Relaxed surfaces of ScNiB2 (Pnma)

Miller indices refer to the conventional cell with roughly a = 5.5 Å, b = 5.0 Å, c = 5.9 Å. A slab's termination, or an adsorbate's site, needn't be the most stable one. Unless it was free, the lattice is the bulk crystal's, which may come from another functional.

A (101) slab (24 B, 12 Ni and 12 Sc atoms), relaxed in RPBE:
48
Lattice="5.075 0 0 0 8.1992 0 0 0 26.0612" pbc="T T F"
Sc 3.806 5.388 7.523
Sc 1.269 1.417 7.64
Ni 3.806 8.156 7.689
B 0.44 3.726 8.261
B 2.098 3.726 8.261
B 0.443 7.448 8.394
B 2.094 7.448 8.394
Ni 3.806 2.617 8.712
Ni 1.269 5.572 8.995
B 2.936 0.733 9.342
B 4.677 0.733 9.342
B 2.962 4.456 9.629
B 4.651 4.456 9.629
Sc 3.806 6.742 10.205
Sc 1.269 2.755 10.388
Ni 1.269 8.193 10.397
Sc 3.806 1.235 11.586
Ni 3.806 4.049 11.569
Sc 1.269 5.473 11.742
B 0.418 7.728 12.321
B 2.119 7.728 12.321
B 0.417 3.295 12.617
B 2.121 3.295 12.617
Ni 3.806 6.614 12.954
Ni 1.269 1.384 13.107
B 2.954 4.703 13.444
B 4.658 4.703 13.444
B 2.956 0.27 13.74
B 4.657 0.27 13.74
Sc 3.806 2.525 14.319
Ni 1.269 3.95 14.493
Sc 1.269 6.763 14.475
Sc 3.806 5.244 15.674
Ni 3.806 8.004 15.664
Sc 1.269 1.257 15.857
B 0.424 3.542 16.432
B 2.113 3.542 16.432
B 0.398 7.265 16.719
B 2.139 7.265 16.719
Ni 3.806 2.426 17.067
Ni 1.269 5.381 17.349
B 2.981 0.551 17.668
B 4.632 0.551 17.668
B 2.977 4.272 17.801
B 4.635 4.272 17.801
Sc 3.806 6.581 18.421
Ni 1.269 8.042 18.372
Sc 1.269 2.61 18.538

A (101) slab with H added as an adsorbate (48 B, 1 H, 24 Ni and 24 Sc atoms), relaxed in RPBE with the first 48 atoms held:
97
Lattice="5.075 8.1992 0 -5.075 8.1992 0 0 0 26.0612" pbc="T T F"
Sc -1.269 5.388 6.273
Sc -1.269 13.587 6.273
Ni -1.269 8.156 6.439
Ni 3.806 8.156 6.439
Sc -3.806 9.616 6.39
Sc 1.269 9.616 6.39
B 0.44 3.726 7.011
B 2.098 3.726 7.011
B 0.44 11.925 7.011
B 2.098 11.925 7.011
B -2.981 7.448 7.144
B 0.443 7.448 7.144
B 2.094 7.448 7.144
B 0.443 15.647 7.144
Ni -1.269 2.617 7.462
Ni -1.269 10.816 7.462
Ni 1.269 5.572 7.745
Ni 1.269 13.771 7.745
B -0.398 0.733 8.092
B -2.139 8.933 8.092
B -0.398 8.933 8.092
B 2.936 8.933 8.092
B -2.113 4.456 8.379
B -0.424 4.456 8.379
B -2.113 12.655 8.379
B -0.424 12.655 8.379
Sc -1.269 6.742 8.955
Sc 3.806 6.742 8.955
Sc 1.269 2.755 9.138
Ni -3.806 8.193 9.147
Ni 1.269 8.193 9.147
Sc 1.269 10.954 9.138
Ni -1.269 4.049 10.319
Sc -1.269 9.434 10.336
Sc 3.806 9.434 10.336
Ni -1.269 12.248 10.319
Sc 1.269 5.473 10.492
Sc 1.269 13.672 10.492
B -4.657 7.728 11.071
B -2.956 7.728 11.071
B 0.418 7.728 11.071
B 2.119 7.728 11.071
B 0.417 3.295 11.367
B -2.954 11.494 11.367
B 0.417 11.494 11.367
B 2.121 11.494 11.367
Ni -1.269 6.614 11.704
Ni 3.806 6.614 11.704
Ni -3.806 9.584 11.851
Ni 1.269 9.584 11.855
B -2.122 4.702 12.197
B -0.417 4.702 12.195
B -2.121 12.901 12.195
B -0.416 12.902 12.197
B -2.119 8.469 12.484
B -0.418 8.47 12.484
B 2.955 8.47 12.484
B 4.656 8.469 12.484
Sc -1.266 2.527 13.069
Sc -1.272 10.726 13.069
Ni 1.269 3.954 13.244
Sc -3.806 6.767 13.235
Sc 1.269 6.764 13.221
Ni 1.269 12.151 13.247
Sc -1.264 5.245 14.428
Ni -1.262 7.99 14.386
Ni 3.799 7.99 14.386
Sc -1.273 13.444 14.428
Sc -3.806 9.467 14.59
Sc 1.269 9.462 14.602
B 0.427 3.541 15.194
B 2.111 3.541 15.194
B 0.424 11.748 15.189
B 2.114 11.748 15.189
B -2.951 7.31 15.506
B 0.4 7.266 15.46
B 2.138 7.266 15.46
B 0.414 15.51 15.506
Ni -1.269 2.433 15.821
Ni -1.269 10.632 15.821
Ni 1.269 5.38 16.113
Ni 1.269 13.596 16.098
B -2.075 8.729 16.3
B 4.613 8.729 16.3
B -0.435 8.755 16.413
B 2.972 8.755 16.413
B -2.102 4.289 16.558
B -0.443 4.275 16.557
B -2.095 12.474 16.557
B -0.435 12.488 16.558
Ni 1.269 8.042 17.121
Sc -1.253 6.592 17.179
Sc 3.791 6.592 17.179
Ni -3.806 8.164 17.181
Sc 1.269 2.561 17.324
Sc 1.269 10.821 17.298
H -3.806 8.949 18.559

A (101) slab with H added as an adsorbate (48 B, 1 H, 24 Ni and 24 Sc atoms), relaxed in RPBE with the first 48 atoms held:
97
Lattice="5.075 8.1992 0 -5.075 8.1992 0 0 0 26.0612" pbc="T T F"
Sc -1.269 5.388 6.273
Sc -1.269 13.587 6.273
Ni -1.269 8.156 6.439
Ni 3.806 8.156 6.439
Sc -3.806 9.616 6.39
Sc 1.269 9.616 6.39
B 0.44 3.726 7.011
B 2.098 3.726 7.011
B 0.44 11.925 7.011
B 2.098 11.925 7.011
B -2.981 7.448 7.144
B 0.443 7.448 7.144
B 2.094 7.448 7.144
B 0.443 15.647 7.144
Ni -1.269 2.617 7.462
Ni -1.269 10.816 7.462
Ni 1.269 5.572 7.745
Ni 1.269 13.771 7.745
B -0.398 0.733 8.092
B -2.139 8.933 8.092
B -0.398 8.933 8.092
B 2.936 8.933 8.092
B -2.113 4.456 8.379
B -0.424 4.456 8.379
B -2.113 12.655 8.379
B -0.424 12.655 8.379
Sc -1.269 6.742 8.955
Sc 3.806 6.742 8.955
Sc 1.269 2.755 9.138
Ni -3.806 8.193 9.147
Ni 1.269 8.193 9.147
Sc 1.269 10.954 9.138
Ni -1.269 4.049 10.319
Sc -1.269 9.434 10.336
Sc 3.806 9.434 10.336
Ni -1.269 12.248 10.319
Sc 1.269 5.473 10.492
Sc 1.269 13.672 10.492
B -4.657 7.728 11.071
B -2.956 7.728 11.071
B 0.418 7.728 11.071
B 2.119 7.728 11.071
B 0.417 3.295 11.367
B -2.954 11.494 11.367
B 0.417 11.494 11.367
B 2.121 11.494 11.367
Ni -1.269 6.614 11.704
Ni 3.806 6.614 11.704
Ni -3.805 9.582 11.855
Ni 1.27 9.583 11.853
B -2.123 4.703 12.194
B -0.419 4.703 12.188
B -2.118 12.905 12.206
B -0.417 12.904 12.2
B -2.116 8.469 12.487
B -0.417 8.47 12.488
B 2.957 8.469 12.487
B 4.657 8.469 12.489
Sc -1.266 2.524 13.062
Sc -1.269 10.725 13.065
Ni 1.265 3.954 13.233
Sc -3.803 6.766 13.215
Sc 1.279 6.751 13.219
Ni 1.266 12.164 13.263
Sc -1.261 5.244 14.414
Ni -1.265 8.007 14.41
Ni 3.802 8.002 14.411
Sc -1.229 13.418 14.472
Sc 1.267 9.44 14.589
Sc -3.803 9.452 14.597
B 0.427 3.534 15.165
B 2.118 3.537 15.158
B 0.414 11.692 15.243
B 2.106 11.726 15.179
B 0.397 7.249 15.457
B 2.138 7.249 15.458
B -2.934 7.274 15.469
B 0.396 15.453 15.459
Ni -1.268 2.419 15.798
Ni -1.28 10.588 15.805
Ni 1.304 13.581 15.955
Ni 1.263 5.373 16.084
B -2.099 8.723 16.415
B -0.447 8.732 16.428
B 2.978 8.752 16.421
B 4.629 8.75 16.414
B -2.091 4.263 16.541
B -0.437 4.262 16.538
B -2.135 12.42 16.543
B -0.452 12.366 16.681
Ni -3.821 8.032 17.12
Ni 1.27 8.02 17.11
Sc -1.261 6.563 17.164
Sc 3.784 6.622 17.173
Sc 1.253 2.601 17.284
Sc 1.342 10.741 17.295
H 0.035 12.336 17.844

A (101) slab with S added as an adsorbate (48 B, 24 Ni, 1 S and 24 Sc atoms), relaxed in RPBE with the first 48 atoms held:
97
Lattice="5.075 8.1992 0 -5.075 8.1992 0 0 0 26.0612" pbc="T T F"
Sc -1.269 5.388 6.273
Sc -1.269 13.587 6.273
Ni -1.269 8.156 6.439
Ni 3.806 8.156 6.439
Sc -3.806 9.616 6.39
Sc 1.269 9.616 6.39
B 0.44 3.726 7.011
B 2.098 3.726 7.011
B 0.44 11.925 7.011
B 2.098 11.925 7.011
B -2.981 7.448 7.144
B 0.443 7.448 7.144
B 2.094 7.448 7.144
B 0.443 15.647 7.144
Ni -1.269 2.617 7.462
Ni -1.269 10.816 7.462
Ni 1.269 5.572 7.745
Ni 1.269 13.771 7.745
B -0.398 0.733 8.092
B -2.139 8.933 8.092
B -0.398 8.933 8.092
B 2.936 8.933 8.092
B -2.113 4.456 8.379
B -0.424 4.456 8.379
B -2.113 12.655 8.379
B -0.424 12.655 8.379
Sc -1.269 6.742 8.955
Sc 3.806 6.742 8.955
Sc 1.269 2.755 9.138
Ni -3.806 8.193 9.147
Ni 1.269 8.193 9.147
Sc 1.269 10.954 9.138
Ni -1.269 4.049 10.319
Sc -1.269 9.434 10.336
Sc 3.806 9.434 10.336
Ni -1.269 12.248 10.319
Sc 1.269 5.473 10.492
Sc 1.269 13.672 10.492
B -4.657 7.728 11.071
B -2.956 7.728 11.071
B 0.418 7.728 11.071
B 2.119 7.728 11.071
B 0.417 3.295 11.367
B -2.954 11.494 11.367
B 0.417 11.494 11.367
B 2.121 11.494 11.367
Ni -1.269 6.614 11.704
Ni 3.806 6.614 11.704
Ni -3.806 9.585 11.849
Ni 1.269 9.586 11.855
B -2.123 4.7 12.196
B -0.418 4.699 12.196
B -2.119 12.898 12.196
B -0.414 12.899 12.196
B -2.119 8.472 12.484
B -0.416 8.473 12.482
B 2.953 8.473 12.482
B 4.656 8.472 12.484
Sc -1.26 2.524 13.073
Sc -1.277 10.723 13.073
Ni 1.269 3.965 13.243
Sc -3.806 6.773 13.227
Sc 1.269 6.764 13.225
Ni 1.269 12.145 13.252
Sc -1.268 5.245 14.426
Ni -1.253 7.977 14.376
Ni 3.79 7.977 14.376
Sc -1.269 13.444 14.426
Sc -3.806 9.482 14.622
Sc 1.269 9.461 14.608
B 0.431 3.548 15.209
B 2.107 3.548 15.209
B 0.423 11.739 15.191
B 2.114 11.739 15.191
B -2.952 7.304 15.488
B 0.396 7.262 15.476
B 2.141 7.262 15.476
B 0.415 15.503 15.488
Ni -1.263 2.433 15.83
Ni -1.275 10.632 15.83
Ni 1.269 5.387 16.122
Ni 1.269 13.595 16.078
B -2.088 8.718 16.251
B 4.625 8.718 16.251
B -0.447 8.751 16.422
B 2.985 8.751 16.422
B -0.453 4.295 16.548
B -2.084 12.495 16.548
B -2.107 4.297 16.551
B -0.431 12.496 16.551
Ni 1.269 8.07 17.117
Sc -1.274 6.586 17.197
Sc 3.812 6.586 17.197
Ni -3.806 8.135 17.199
Sc 1.269 10.846 17.314
Sc 1.269 2.619 17.458
S -3.806 9.039 19.173

A (101) slab with S added as an adsorbate (48 B, 24 Ni, 1 S and 24 Sc atoms), relaxed in RPBE with the first 48 atoms held:
97
Lattice="5.075 8.1992 0 -5.075 8.1992 0 0 0 26.0612" pbc="T T F"
Sc -1.269 5.388 6.273
Sc -1.269 13.587 6.273
Ni -1.269 8.156 6.439
Ni 3.806 8.156 6.439
Sc -3.806 9.616 6.39
Sc 1.269 9.616 6.39
B 0.44 3.726 7.011
B 2.098 3.726 7.011
B 0.44 11.925 7.011
B 2.098 11.925 7.011
B -2.981 7.448 7.144
B 0.443 7.448 7.144
B 2.094 7.448 7.144
B 0.443 15.647 7.144
Ni -1.269 2.617 7.462
Ni -1.269 10.816 7.462
Ni 1.269 5.572 7.745
Ni 1.269 13.771 7.745
B -0.398 0.733 8.092
B -2.139 8.933 8.092
B -0.398 8.933 8.092
B 2.936 8.933 8.092
B -2.113 4.456 8.379
B -0.424 4.456 8.379
B -2.113 12.655 8.379
B -0.424 12.655 8.379
Sc -1.269 6.742 8.955
Sc 3.806 6.742 8.955
Sc 1.269 2.755 9.138
Ni -3.806 8.193 9.147
Ni 1.269 8.193 9.147
Sc 1.269 10.954 9.138
Ni -1.269 4.049 10.319
Sc -1.269 9.434 10.336
Sc 3.806 9.434 10.336
Ni -1.269 12.248 10.319
Sc 1.269 5.473 10.492
Sc 1.269 13.672 10.492
B -4.657 7.728 11.071
B -2.956 7.728 11.071
B 0.418 7.728 11.071
B 2.119 7.728 11.071
B 0.417 3.295 11.367
B -2.954 11.494 11.367
B 0.417 11.494 11.367
B 2.121 11.494 11.367
Ni -1.269 6.614 11.704
Ni 3.806 6.614 11.704
Ni -3.806 9.586 11.859
Ni 1.269 9.583 11.857
B -2.12 4.705 12.197
B -0.416 4.702 12.196
B -2.121 12.901 12.196
B -0.418 12.904 12.197
B -2.123 8.47 12.486
B -0.421 8.471 12.485
B 2.958 8.471 12.485
B 4.661 8.47 12.486
Sc -1.268 2.525 13.073
Sc -1.269 10.725 13.073
Ni 1.269 3.937 13.244
Sc -3.806 6.766 13.241
Sc 1.269 6.759 13.214
Ni 1.269 12.146 13.247
Sc -1.266 5.25 14.433
Ni -1.28 8 14.398
Ni 3.817 8 14.398
Sc -1.272 13.449 14.433
Sc -3.806 9.439 14.62
Sc 1.269 9.466 14.611
B 0.426 3.542 15.174
B 2.112 3.542 15.174
B 0.426 11.757 15.189
B 2.112 11.757 15.189
B 0.398 7.295 15.42
B 2.139 7.295 15.42
B -2.931 7.261 15.506
B 0.393 15.46 15.506
Ni -1.274 2.41 15.826
Ni -1.263 10.609 15.826
Ni 1.269 13.589 16.112
Ni 1.269 5.375 16.201
B -0.428 8.731 16.324
B 2.966 8.731 16.324
B -2.079 8.709 16.415
B 4.616 8.709 16.415
B -0.467 4.226 16.487
B -2.07 12.425 16.487
B -2.107 4.284 16.566
B -0.43 12.483 16.566
Ni 1.269 8.022 17.161
Ni -3.806 8.061 17.155
Sc 1.269 2.603 17.291
Sc -1.152 6.574 17.253
Sc 3.689 6.574 17.253
Sc 1.269 10.821 17.278
S 1.269 6.235 18.48

A (101) slab with S added as an adsorbate (48 B, 24 Ni, 1 S and 24 Sc atoms), relaxed in RPBE with the first 48 atoms held:
97
Lattice="5.075 8.1992 0 -5.075 8.1992 0 0 0 26.0612" pbc="T T F"
Sc -1.269 5.388 6.273
Sc -1.269 13.587 6.273
Ni -1.269 8.156 6.439
Ni 3.806 8.156 6.439
Sc -3.806 9.616 6.39
Sc 1.269 9.616 6.39
B 0.44 3.726 7.011
B 2.098 3.726 7.011
B 0.44 11.925 7.011
B 2.098 11.925 7.011
B -2.981 7.448 7.144
B 0.443 7.448 7.144
B 2.094 7.448 7.144
B 0.443 15.647 7.144
Ni -1.269 2.617 7.462
Ni -1.269 10.816 7.462
Ni 1.269 5.572 7.745
Ni 1.269 13.771 7.745
B -0.398 0.733 8.092
B -2.139 8.933 8.092
B -0.398 8.933 8.092
B 2.936 8.933 8.092
B -2.113 4.456 8.379
B -0.424 4.456 8.379
B -2.113 12.655 8.379
B -0.424 12.655 8.379
Sc -1.269 6.742 8.955
Sc 3.806 6.742 8.955
Sc 1.269 2.755 9.138
Ni -3.806 8.193 9.147
Ni 1.269 8.193 9.147
Sc 1.269 10.954 9.138
Ni -1.269 4.049 10.319
Sc -1.269 9.434 10.336
Sc 3.806 9.434 10.336
Ni -1.269 12.248 10.319
Sc 1.269 5.473 10.492
Sc 1.269 13.672 10.492
B -4.657 7.728 11.071
B -2.956 7.728 11.071
B 0.418 7.728 11.071
B 2.119 7.728 11.071
B 0.417 3.295 11.367
B -2.954 11.494 11.367
B 0.417 11.494 11.367
B 2.121 11.494 11.367
Ni -1.269 6.614 11.704
Ni 3.806 6.614 11.704
Ni -3.806 9.585 11.861
Ni 1.267 9.582 11.855
B -2.118 4.702 12.185
B -0.414 4.701 12.193
B -2.123 12.904 12.196
B -0.42 12.904 12.199
B -2.12 8.468 12.492
B -0.421 8.467 12.492
B 2.954 8.471 12.49
B 4.655 8.47 12.489
Sc -1.266 2.526 13.071
Sc -1.274 10.725 13.07
Sc -3.817 6.76 13.223
Sc 1.267 6.765 13.225
Ni 1.277 12.148 13.228
Ni 1.269 3.95 13.257
Sc -1.279 5.255 14.405
Ni -1.266 8.008 14.42
Ni 3.805 8.002 14.409
Sc -1.306 13.434 14.444
Sc -3.807 9.445 14.607
Sc 1.263 9.45 14.598
B 0.408 11.738 15.122
B 0.44 3.531 15.2
B 2.124 3.509 15.246
B 2.096 11.736 15.165
B -2.941 7.264 15.459
B 0.393 7.281 15.486
B 2.137 7.262 15.475
B 0.393 15.46 15.467
Ni -1.29 2.407 15.822
Ni -1.274 10.608 15.828
Ni 1.214 5.388 16.011
Ni 1.267 13.585 16.071
B -2.106 8.736 16.412
B -0.46 8.748 16.448
B 2.98 8.712 16.407
B 4.626 8.721 16.413
B -0.498 4.241 16.468
B -2.132 4.275 16.534
B -0.401 12.445 16.48
B -2.067 12.423 16.665
Ni -3.812 8.023 17.126
Ni 1.257 8.081 17.124
Sc -1.299 6.574 17.165
Sc 3.809 6.565 17.225
Sc 1.213 2.58 17.334
Sc 1.236 10.827 17.284
S 2.245 4.698 18.388
